Relaxed surfaces of Ag7Au11In2 (P-3m1)

Miller indices refer to the conventional cell with roughly a = 5.9 Å, c = 11.8 Å. A slab's termination, or an adsorbate's site, needn't be the most stable one. Unless it was free, the lattice is the bulk crystal's, which may come from another functional.

A (20-21) slab (21 Ag, 33 Au and 6 In atoms), relaxed in RPBE with the first 20 atoms held:
60
Lattice="5.9864 0 0 2.9932 24.941 0 0 0 20.852" pbc="T T F"
Au 4.503 16.495 9.736
Au 7.469 16.495 9.736
Au 2.993 4.02 9.758
Au 5.986 4.086 9.757
Ag 1.488 1.484 10.082
Ag 4.498 1.484 10.082
In 2.993 13.959 10.088
Ag 5.986 13.952 10.096
Au 1.497 11.393 10.426
Au 4.49 11.393 10.426
Au 2.993 23.863 10.426
Ag 5.986 23.863 10.426
Ag 2.993 8.834 10.755
In 5.986 8.827 10.764
Ag 4.481 21.301 10.77
Ag 7.492 21.301 10.77
Au 1.51 6.291 11.116
Au 4.476 6.291 11.116
Au 2.993 18.7 11.095
Au 5.986 18.766 11.094
In 2.996 2.036 7.175
Au 1.492 4.585 7.355
Au 4.495 4.587 7.355
Ag 4.488 14.566 7.418
Ag 7.482 14.568 7.421
Au 2.993 17.132 7.373
Au 5.985 17.131 7.356
Ag 5.987 2.034 7.484
Au 2.989 12.039 7.87
Ag 5.984 12.014 7.873
In 2.992 21.897 7.901
Au 4.505 24.472 7.91
Au 7.468 24.472 7.908
Ag 1.516 9.412 8.132
Ag 4.472 9.411 8.132
Ag 5.986 21.909 8.155
Au 2.993 6.856 8.542
Au 5.986 6.925 8.451
Au 4.489 19.413 8.533
Au 7.477 19.412 8.533
Au 1.502 3.374 12.319
Au 4.491 3.372 12.319
Au 5.987 15.93 12.31
Au 2.993 15.861 12.401
Ag 2.994 0.876 12.697
Ag 4.507 13.375 12.72
Ag 7.464 13.374 12.72
Au 4.504 23.254 12.944
Au 7.468 23.254 12.942
In 5.987 0.889 12.951
Au 5.99 10.747 12.982
Ag 2.995 10.772 12.979
Ag 1.498 8.218 13.431
Ag 4.491 8.22 13.434
Ag 2.992 20.752 13.368
Au 2.995 5.655 13.496
Au 5.987 5.653 13.479
Au 4.485 18.199 13.497
Au 7.488 18.2 13.497
In 5.983 20.75 13.677

A (20-21) slab (21 Ag, 33 Au and 6 In atoms), relaxed in RPBE with the first 32 atoms held:
60
Lattice="5.9864 0 0 2.9932 24.941 0 0 0 20.852" pbc="T T F"
In 2.996 2.036 5.925
Au 1.492 4.585 6.105
Au 4.495 4.587 6.105
Au 2.993 17.132 6.123
Au 5.985 17.131 6.106
Ag 5.987 2.034 6.234
Ag 4.488 14.566 6.168
Ag 7.482 14.568 6.171
Au 2.989 12.039 6.62
Ag 5.984 12.014 6.623
In 2.992 21.897 6.651
Au 4.505 24.472 6.66
Au 7.468 24.472 6.658
Ag 1.516 9.412 6.882
Ag 4.472 9.411 6.882
Ag 5.986 21.909 6.905
Au 5.986 6.925 7.201
Au 2.993 6.856 7.292
Au 4.489 19.413 7.283
Au 7.477 19.412 7.283
Au 2.993 4.02 8.508
Au 5.986 4.086 8.507
Au 4.503 16.495 8.486
Au 7.469 16.495 8.486
Ag 1.488 1.484 8.832
Ag 4.498 1.484 8.832
In 2.993 13.959 8.838
Ag 5.986 13.952 8.846
Au 1.497 11.393 9.176
Au 4.49 11.393 9.176
Au 2.993 23.863 9.176
Ag 5.986 23.863 9.176
Ag 2.997 8.846 9.49
In 5.993 8.811 9.468
Ag 4.485 21.307 9.514
Ag 7.495 21.306 9.505
Au 1.502 6.295 9.748
Au 2.992 18.748 9.71
Au 5.991 18.81 9.717
Au 4.489 6.298 9.752
Au 1.497 3.363 11.061
Au 4.492 3.356 11.079
Au 5.992 15.907 11.061
Au 2.992 15.827 11.17
Ag 2.996 0.867 11.449
Ag 4.518 13.353 11.46
Ag 7.465 13.357 11.461
In 5.99 0.873 11.712
Au 5.99 10.733 11.697
Ag 2.994 10.766 11.734
Au 7.461 23.245 11.685
Au 4.512 23.256 11.691
Au 2.997 5.674 12.143
Au 5.988 5.667 12.138
Ag 1.501 8.215 12.133
Ag 4.492 8.214 12.128
Au 4.489 18.211 12.114
Au 7.492 18.221 12.122
Ag 3.002 20.747 12.079
In 5.992 20.742 12.477
